Relaxed structures: Im-3m Cr(100) on Pnma NiSi(111)

9 cells of Cr(100) on 2 of NiSi(111), with [021] along [01-1]; the film is strained by +0.5% and −3.5% in the plane and +1.7% along its normal. The learned potential PET-MAD placed the film on the substrate, for up to three pairs of terminations. DFT then relaxed up to 6 Å on each side of the interface, with the rest of the substrate held and the rest of the film rigid, and the same atoms of each slab alone.

The interface (Cr72Ni40Si40), relaxed in r2SCAN+rVV10:
152
Lattice="-1.8169 6.2264 0 -10.3782 -6.2264 0 0 0 38.4" pbc="T T F"
Si -7.297 -3.519 7.692
Si -3.016 2.707 7.692
Si -9.075 -0.509 7.861
Si -2.977 -0.509 7.861
Si -11.414 0.235 7.872
Si -5.316 0.235 7.872
Ni -7.481 1.145 7.884
Ni -1.384 1.145 7.884
Ni -6.854 -1.359 8.133
Ni -2.573 4.868 8.133
Si -11.106 -2.794 8.263
Si -5.008 -2.794 8.263
Ni -8.95 -2.517 9
Ni -4.67 3.71 9
Ni -9.808 1.225 9.321
Ni -3.71 1.226 9.321
Si -7.549 1.576 10.065
Si -1.451 1.576 10.065
Ni -11.955 0.023 10.232
Ni -5.857 0.023 10.232
Si -7.253 -1.756 10.38
Si -9.698 -0.771 10.415
Si -3.6 -0.771 10.415
Si -2.973 4.47 10.38
Ni -11.099 -2.508 10.631
Ni -5.002 -2.508 10.631
Si -9.395 -4.035 10.777
Si -5.114 2.192 10.777
Ni -7.161 -3.737 11.55
Ni -2.88 2.489 11.55
Ni -8.01 0.007 11.785
Ni -1.912 0.007 11.785
Si -10.043 -5.916 12.513
Si -5.763 0.31 12.513
Ni -10.151 -1.217 12.724
Ni -4.054 -1.217 12.724
Si -5.462 -2.981 12.867
Si -7.903 -1.977 12.926
Si -1.182 3.246 12.867
Si -3.622 4.249 12.926
Ni -9.312 -3.74 13.069
Ni -5.031 2.486 13.069
Si -9.42 0.959 13.281
Si -3.322 0.959 13.281
Ni -1.066 1.218 13.964
Ni -7.143 1.296 14.062
Ni -6.211 -1.202 14.271
Ni -1.885 4.978 14.271
Si -9.989 -0.786 14.953
Si -3.984 -1.033 15.081
Si -9.767 -4.166 15.332
Ni -8.314 -2.386 15.256
Si -1.9 2.895 15.279
Ni -4.011 3.721 15.31
Si -6.039 -3.153 15.47
Ni -3.275 1.172 15.513
Si -5.485 2.03 15.525
Si -1.599 -0.305 15.64
Ni -9.344 1.309 15.572
Si -7.57 -0.214 15.844
Ni -10.693 -2.308 16.415
Ni -11.531 0.072 16.512
Ni -5.354 -0.016 16.573
Ni -4.423 -2.408 16.968
Si -2.393 4.315 17.439
Si -8.442 -2.049 17.55
Ni -6.632 -3.633 17.637
Ni -4.255 2.08 17.561
Si -10.629 -4.116 17.717
Ni -1.634 0.278 17.765
Si -9.692 0.53 17.848
Ni -7.528 0.153 18.104
Si -6.037 -1.554 18.425
Si -3.863 -0.06 18.396
Si -6.233 2.132 18.577
Ni -10.455 -1.755 18.785
Ni -2.17 2.496 18.812
Ni -4.18 4.282 18.792
Ni -8.692 -3.889 18.942
Si -12.007 0.102 19.002
Cr -4.305 -1.889 20.202
Cr -8.204 -1.757 20.171
Cr -6.167 0.177 20.239
Cr -8.175 2.227 20.191
Cr -4.17 2.206 20.214
Cr -2.159 0.187 20.281
Cr -10.527 -3.962 20.356
Cr -10.116 0.236 20.381
Cr -2.058 4.33 20.36
Cr -8.376 -3.924 21.706
Cr -10.332 -1.874 21.697
Cr -6.274 -1.891 21.71
Cr -4.18 0.178 21.704
Cr -0.105 0.199 21.708
Cr -6.144 2.259 21.664
Cr -2.115 2.253 21.725
Cr -4.064 4.325 21.686
Cr -8.2 0.205 21.767
Cr -10.419 -3.955 23.212
Cr -8.305 -1.883 23.198
Cr -4.247 -1.895 23.19
Cr -10.263 0.198 23.222
Cr -6.191 0.189 23.205
Cr -2.145 0.182 23.202
Cr -8.162 2.269 23.197
Cr -4.113 2.259 23.191
Cr -2.003 4.34 23.212
Cr -8.378 -3.959 24.678
Cr -10.339 -1.885 24.674
Cr -6.272 -1.889 24.681
Cr -8.228 0.19 24.692
Cr -4.17 0.185 24.677
Cr -0.106 0.189 24.674
Cr -6.131 2.263 24.67
Cr -2.07 2.263 24.678
Cr -4.03 4.336 24.672
Cr -10.411 -3.963 26.155
Cr -8.306 -1.888 26.155
Cr -4.241 -1.888 26.155
Cr -10.267 0.188 26.155
Cr -6.202 0.188 26.155
Cr -2.137 0.188 26.155
Cr -8.163 2.263 26.155
Cr -4.098 2.263 26.155
Cr -1.993 4.339 26.155
Cr -8.378 -3.963 27.655
Cr -10.339 -1.888 27.655
Cr -6.274 -1.888 27.655
Cr -8.235 0.188 27.655
Cr -4.17 0.188 27.655
Cr -0.104 0.188 27.655
Cr -6.13 2.263 27.655
Cr -2.065 2.263 27.655
Cr -4.026 4.339 27.655
Cr -10.411 -3.963 29.156
Cr -8.306 -1.888 29.156
Cr -4.241 -1.888 29.156
Cr -10.267 0.188 29.156
Cr -6.202 0.188 29.156
Cr -2.137 0.188 29.156
Cr -8.163 2.263 29.156
Cr -4.098 2.263 29.156
Cr -1.993 4.339 29.156
Cr -8.378 -3.963 30.656
Cr -10.339 -1.888 30.656
Cr -6.274 -1.888 30.656
Cr -8.235 0.188 30.656
Cr -4.17 0.188 30.656
Cr -0.104 0.188 30.656
Cr -6.13 2.263 30.656
Cr -2.065 2.263 30.656
Cr -4.026 4.339 30.656

The strained slab of Im-3m Cr(100) alone (Cr72), relaxed in r2SCAN+rVV10:
72
Lattice="-1.8169 6.2264 0 -10.3782 -6.2264 0 0 0 24" pbc="T T F"
Cr -10.377 -3.984 6.774
Cr -8.272 -1.909 6.774
Cr -4.207 -1.909 6.774
Cr -10.233 0.167 6.774
Cr -6.168 0.167 6.774
Cr -2.103 0.167 6.774
Cr -8.129 2.242 6.774
Cr -4.063 2.242 6.774
Cr -1.959 4.318 6.774
Cr -8.344 -3.984 8.263
Cr -10.305 -1.909 8.263
Cr -6.24 -1.909 8.263
Cr -8.2 0.167 8.263
Cr -4.135 0.167 8.263
Cr -0.07 0.167 8.263
Cr -6.096 2.242 8.263
Cr -2.031 2.242 8.263
Cr -3.992 4.318 8.263
Cr -10.377 -3.984 9.769
Cr -8.272 -1.909 9.769
Cr -4.207 -1.909 9.769
Cr -10.233 0.167 9.769
Cr -6.168 0.167 9.769
Cr -2.103 0.167 9.769
Cr -8.129 2.242 9.769
Cr -4.063 2.242 9.769
Cr -1.959 4.318 9.769
Cr -8.344 -3.984 11.26
Cr -10.305 -1.909 11.26
Cr -6.24 -1.909 11.26
Cr -8.2 0.167 11.26
Cr -4.135 0.167 11.26
Cr -0.07 0.167 11.26
Cr -6.096 2.242 11.26
Cr -2.031 2.242 11.26
Cr -3.992 4.318 11.26
Cr -10.377 -3.984 12.75
Cr -8.272 -1.909 12.75
Cr -4.207 -1.909 12.75
Cr -10.233 0.167 12.75
Cr -6.168 0.167 12.75
Cr -2.103 0.167 12.75
Cr -8.129 2.242 12.75
Cr -4.063 2.242 12.75
Cr -1.959 4.318 12.75
Cr -8.344 -3.984 14.251
Cr -10.305 -1.909 14.251
Cr -6.24 -1.909 14.251
Cr -8.2 0.167 14.251
Cr -4.135 0.167 14.251
Cr -0.07 0.167 14.251
Cr -6.096 2.242 14.251
Cr -2.031 2.242 14.251
Cr -3.992 4.318 14.251
Cr -10.377 -3.984 15.751
Cr -8.272 -1.909 15.751
Cr -4.207 -1.909 15.751
Cr -10.233 0.167 15.751
Cr -6.168 0.167 15.751
Cr -2.103 0.167 15.751
Cr -8.129 2.242 15.751
Cr -4.063 2.242 15.751
Cr -1.959 4.318 15.751
Cr -8.344 -3.984 17.252
Cr -10.305 -1.909 17.252
Cr -6.24 -1.909 17.252
Cr -8.2 0.167 17.252
Cr -4.135 0.167 17.252
Cr -0.07 0.167 17.252
Cr -6.096 2.242 17.252
Cr -2.031 2.242 17.252
Cr -3.992 4.318 17.252

The interface (Cr72Ni40Si40), relaxed in r2SCAN+rVV10:
152
Lattice="-1.8169 6.2264 0 -10.3782 -6.2264 0 0 0 38.4" pbc="T T F"
Ni -8.777 -2.72 7.521
Ni -4.497 3.507 7.521
Ni -9.526 1.095 7.917
Ni -3.429 1.095 7.917
Si -7.372 1.474 8.28
Si -1.274 1.474 8.28
Si -7.139 -1.815 8.635
Si -9.616 -0.974 8.58
Si -3.518 -0.974 8.58
Ni -11.773 -0.115 8.648
Ni -5.676 -0.114 8.648
Si -2.858 4.412 8.635
Ni -11.08 -2.628 8.936
Ni -4.982 -2.628 8.936
Si -9.352 -4.158 9.072
Si -5.072 2.069 9.072
Ni -7.066 -3.778 9.873
Ni -2.785 2.448 9.873
Ni -7.985 -0.042 10.001
Ni -1.888 -0.042 10.001
Si -10.041 -5.943 10.838
Si -5.761 0.284 10.838
Ni -10.118 -1.222 10.977
Ni -4.02 -1.222 10.977
Si -5.418 -2.979 11.173
Si -7.874 -2.006 11.166
Si -1.138 3.248 11.173
Si -3.593 4.221 11.166
Ni -9.283 -3.766 11.346
Ni -5.003 2.46 11.346
Si -9.387 0.916 11.536
Si -3.289 0.916 11.536
Ni -7.167 1.246 12.292
Ni -1.069 1.246 12.292
Ni -6.188 -1.239 12.56
Ni -1.907 4.987 12.56
Si -10.043 -0.939 13.266
Si -3.946 -0.939 13.266
Ni -8.334 -2.466 13.477
Ni -4.054 3.76 13.477
Si -9.743 -4.23 13.62
Si -5.462 1.997 13.62
Si -6.086 -3.226 13.679
Si -1.805 3 13.679
Ni -9.312 1.237 13.822
Ni -3.214 1.237 13.822
Si -1.494 -0.278 14.031
Si -7.615 -0.314 14.073
Ni -5.354 -0.018 14.732
Ni -11.424 0.011 14.817
Ni -10.464 -2.456 15.007
Ni -4.39 -2.456 15.048
Si -3.964 4.201 15.746
Si -8.176 -2.222 15.809
Ni -2.298 2.534 15.889
Si -6.109 1.72 15.993
Si -10.429 -4.397 16.119
Si -3.686 0.779 16.103
Ni -6.468 -3.748 16.165
Si -9.688 0.685 16.208
Ni -7.498 -0.038 16.329
Ni -1.466 0.062 16.297
Si -5.754 -1.482 16.574
Si -1.541 4.569 16.565
Ni -9.652 -1.361 17.296
Ni -4.564 2.738 17.335
Ni -3.434 -1.005 17.519
Ni -8.662 -3.699 17.573
Ni -11.567 0.295 17.643
Si -2.441 2.623 18.135
Ni -6.49 1.475 18.163
Si -4.236 0.957 18.617
Si -8.444 2.048 18.645
Ni -5.83 -0.825 18.712
Si -1.582 -0.161 18.734
Si -7.918 -2.013 18.914
Si -6.022 3.667 18.942
Ni -1.355 4.347 18.89
Si -10.247 -4.243 19.115
Si -9.967 -0.148 19.171
Cr -3.707 3.845 20.098
Cr -7.855 -0.079 20.342
Cr -1.887 1.787 20.309
Cr -8.131 -4.309 20.42
Cr -3.843 -0.415 20.427
Cr -6.035 -2.434 20.521
Cr -9.949 -2.224 20.462
Cr -12.018 -0.118 20.465
Cr -5.803 1.709 20.474
Cr -10.134 -4.36 21.847
Cr -1.844 -0.272 21.805
Cr -3.795 1.789 21.829
Cr -5.744 3.83 21.804
Cr -1.699 3.922 21.78
Cr -8.007 -2.303 21.877
Cr -5.886 -0.297 21.873
Cr -9.958 -0.21 21.862
Cr -7.867 1.807 21.923
Cr -8.092 -4.394 23.345
Cr -10.05 -2.315 23.334
Cr -7.933 -0.255 23.346
Cr -3.86 -0.282 23.325
Cr -12.009 -0.245 23.324
Cr -1.775 1.823 23.3
Cr -3.721 3.886 23.283
Cr -5.967 -2.344 23.363
Cr -5.815 1.801 23.351
Cr -10.123 -4.403 24.801
Cr -8.012 -2.328 24.815
Cr -3.934 -2.341 24.799
Cr -9.976 -0.251 24.808
Cr -5.897 -0.264 24.817
Cr -1.838 -0.261 24.794
Cr -7.864 1.816 24.827
Cr -3.793 1.812 24.802
Cr -1.7 3.895 24.791
Cr -8.08 -4.409 26.28
Cr -10.041 -2.334 26.28
Cr -5.976 -2.334 26.28
Cr -12.002 -0.258 26.28
Cr -7.937 -0.258 26.28
Cr -3.872 -0.258 26.28
Cr -5.832 1.817 26.28
Cr -1.767 1.817 26.28
Cr -3.728 3.893 26.28
Cr -10.113 -4.409 27.78
Cr -8.008 -2.334 27.78
Cr -3.943 -2.334 27.78
Cr -9.969 -0.258 27.78
Cr -5.904 -0.258 27.78
Cr -1.839 -0.258 27.78
Cr -7.865 1.817 27.78
Cr -3.8 1.817 27.78
Cr -1.695 3.893 27.78
Cr -8.08 -4.409 29.281
Cr -10.041 -2.334 29.281
Cr -5.976 -2.334 29.281
Cr -12.002 -0.258 29.281
Cr -7.937 -0.258 29.281
Cr -3.872 -0.258 29.281
Cr -5.832 1.817 29.281
Cr -1.767 1.817 29.281
Cr -3.728 3.893 29.281
Cr -10.113 -4.409 30.781
Cr -8.008 -2.334 30.781
Cr -3.943 -2.334 30.781
Cr -9.969 -0.258 30.781
Cr -5.904 -0.258 30.781
Cr -1.839 -0.258 30.781
Cr -7.865 1.817 30.781
Cr -3.8 1.817 30.781
Cr -1.695 3.893 30.781

The interface (Cr72Ni40Si40), relaxed in r2SCAN+rVV10:
152
Lattice="-1.8169 6.2264 0 -10.3782 -6.2264 0 0 0 38.4" pbc="T T F"
Ni -9.456 0.942 7.612
Ni -3.358 0.942 7.612
Si -7.289 1.406 7.902
Si -1.191 1.406 7.902
Si -9.49 -1.181 8.088
Si -3.392 -1.181 8.088
Si -7.159 -1.802 8.23
Ni -11.68 -0.158 8.221
Ni -5.582 -0.158 8.221
Si -2.879 4.424 8.23
Ni -11.074 -2.674 8.483
Ni -4.977 -2.674 8.483
Si -9.272 -4.088 8.558
Si -4.991 2.139 8.558
Ni -7.065 -3.776 9.419
Ni -2.784 2.45 9.419
Ni -7.956 -0.041 9.629
Ni -1.859 -0.041 9.629
Si -10.022 -5.918 10.38
Si -5.741 0.308 10.38
Ni -10.119 -1.226 10.526
Ni -4.021 -1.226 10.526
Si -5.419 -2.979 10.738
Si -7.876 -2.02 10.742
Si -1.138 3.247 10.738
Si -3.595 4.207 10.742
Ni -9.286 -3.768 10.91
Ni -5.005 2.459 10.91
Si -9.393 0.918 11.1
Si -3.295 0.918 11.1
Ni -7.161 1.245 11.854
Ni -1.063 1.245 11.854
Ni -6.186 -1.236 12.117
Ni -1.905 4.991 12.117
Si -10.043 -0.939 12.825
Si -3.946 -0.939 12.825
Ni -8.334 -2.466 13.036
Ni -4.054 3.76 13.036
Si -9.743 -4.23 13.179
Si -6.086 -3.226 13.238
Si -5.462 1.997 13.179
Si -1.805 3 13.238
Ni -9.312 1.237 13.382
Ni -3.214 1.237 13.382
Si -7.603 -0.291 13.593
Si -1.505 -0.291 13.593
Ni -11.452 0.01 14.312
Ni -5.368 0.016 14.266
Ni -4.345 -2.491 14.579
Ni -10.488 -2.448 14.576
Si -8.284 -2.089 15.345
Si -3.901 4.012 15.325
Si -10.362 -4.449 15.641
Ni -6.53 -3.647 15.564
Ni -2.206 2.514 15.617
Si -9.773 0.787 15.709
Si -6.096 1.752 15.745
Ni -1.428 0.043 15.782
Si -3.706 0.687 15.766
Ni -7.554 0.102 15.92
Si -5.632 -1.466 16.053
Si -1.459 4.756 16.126
Ni -3.475 -1.321 16.837
Ni -9.631 -1.134 17.003
Ni -4.389 2.437 17.007
Ni -8.803 -3.636 17.061
Ni -7.266 -1.85 17.439
Ni -5.424 0.121 17.69
Si -1.693 -0.427 17.931
Ni -0.509 1.448 17.877
Si -8.403 2.251 17.86
Si -2.206 2.927 17.888
Si -10.416 0.707 18.232
Ni -11.811 -1.063 18.405
Si -7.797 -0.078 18.585
Si -10.104 -2.665 18.74
Ni -5.242 -2.347 18.652
Si -5.678 2.035 18.864
Ni -3.904 3.782 19.008
Si -3.747 -0.607 19.08
Cr -7.821 -2.508 20.052
Cr -9.857 -0.501 20.241
Cr -9.968 -4.72 20.26
Cr -5.838 -0.355 20.299
Cr -3.629 1.625 20.288
Cr -7.774 1.695 20.255
Cr -1.646 -0.402 20.404
Cr -1.612 3.61 20.375
Cr -5.689 3.72 20.623
Cr -7.955 -4.614 21.744
Cr -9.902 -2.572 21.671
Cr -7.831 -0.452 21.71
Cr -5.9 -2.506 21.782
Cr -11.864 -0.483 21.799
Cr -3.757 -0.425 21.808
Cr -5.726 1.633 21.781
Cr -1.635 1.605 21.839
Cr -3.602 3.707 21.819
Cr -7.898 -2.533 23.226
Cr -9.841 -0.471 23.24
Cr -7.756 1.624 23.25
Cr -9.977 -4.617 23.26
Cr -1.714 -0.459 23.299
Cr -5.801 -0.447 23.265
Cr -3.684 1.624 23.283
Cr -5.65 3.703 23.336
Cr -1.564 3.685 23.28
Cr -7.962 -4.61 24.742
Cr -9.916 -2.536 24.729
Cr -5.869 -2.529 24.748
Cr -7.825 -0.456 24.734
Cr -11.873 -0.462 24.755
Cr -3.757 -0.451 24.757
Cr -5.722 1.618 24.75
Cr -1.642 1.617 24.766
Cr -3.605 3.695 24.761
Cr -9.995 -4.609 26.227
Cr -7.89 -2.533 26.227
Cr -9.851 -0.458 26.227
Cr -5.786 -0.458 26.227
Cr -1.721 -0.458 26.227
Cr -7.747 1.618 26.227
Cr -3.682 1.618 26.227
Cr -5.642 3.693 26.227
Cr -1.577 3.693 26.227
Cr -7.962 -4.609 27.727
Cr -9.923 -2.533 27.727
Cr -5.858 -2.533 27.727
Cr -11.884 -0.458 27.727
Cr -7.819 -0.458 27.727
Cr -3.753 -0.458 27.727
Cr -5.714 1.618 27.727
Cr -1.649 1.618 27.727
Cr -3.61 3.693 27.727
Cr -9.995 -4.609 29.227
Cr -7.89 -2.533 29.227
Cr -9.851 -0.458 29.227
Cr -5.786 -0.458 29.227
Cr -1.721 -0.458 29.227
Cr -7.747 1.618 29.227
Cr -3.682 1.618 29.227
Cr -5.642 3.693 29.227
Cr -1.577 3.693 29.227
Cr -7.962 -4.609 30.728
Cr -9.923 -2.533 30.728
Cr -5.858 -2.533 30.728
Cr -11.884 -0.458 30.728
Cr -7.819 -0.458 30.728
Cr -3.753 -0.458 30.728
Cr -5.714 1.618 30.728
Cr -1.649 1.618 30.728
Cr -3.61 3.693 30.728
